Relaxed point defects in CaCuSb (P63/mmc)

Each is one defect in a periodic cell, named by the atoms that it adds and removes. Nearby atoms may have rearranged, and its site needn't be the most stable one. Unless it was free, the lattice is the bulk crystal's, which may come from another functional.

One interstitial H atom (Ca12Cu12HSb12), relaxed in r2SCAN with the lattice free:
37
Lattice="-6.6086 -3.8155 0 6.6086 -3.8155 0 0 0 16.8367" pbc="T T T"
Sb -4.398 -2.58 1.944
Sb 4.339 -2.58 1.944
Sb -0.03 -2.515 1.944
Cu 4.376 -5.102 2.053
Cu 2.173 -1.286 2.053
Cu -0.03 -5.102 2.234
H -0.03 -5.102 3.831
Ca -0.03 -7.475 4.139
Ca -2.085 -3.915 4.139
Ca 2.026 -3.915 4.139
Sb 4.376 -5.102 6.242
Sb 2.173 -1.286 6.242
Cu 2.171 -6.372 6.286
Cu -0.03 -2.56 6.286
Cu 4.378 -2.557 6.286
Sb -0.03 -5.102 6.554
Ca -2.272 -3.807 8.396
Ca 2.213 -3.807 8.396
Ca -0.03 -0.06 8.396
Cu -0.03 -5.102 10.401
Sb 2.174 -6.374 10.494
Cu 4.376 -5.102 10.49
Sb -0.03 -2.557 10.494
Sb 4.375 -2.558 10.494
Cu 2.173 -1.286 10.49
Ca -2.229 -3.832 12.573
Ca 2.17 -3.832 12.573
Ca 6.579 -3.826 12.573
Sb -0.03 -5.102 14.629
Sb 4.376 -5.102 14.64
Sb 2.173 -1.286 14.64
Cu -4.432 -2.56 14.693
Cu -0.03 -2.554 14.693
Cu 4.373 -2.56 14.693
Ca -0.03 -7.599 16.769
Ca -2.192 -3.853 16.769
Ca 2.133 -3.853 16.769
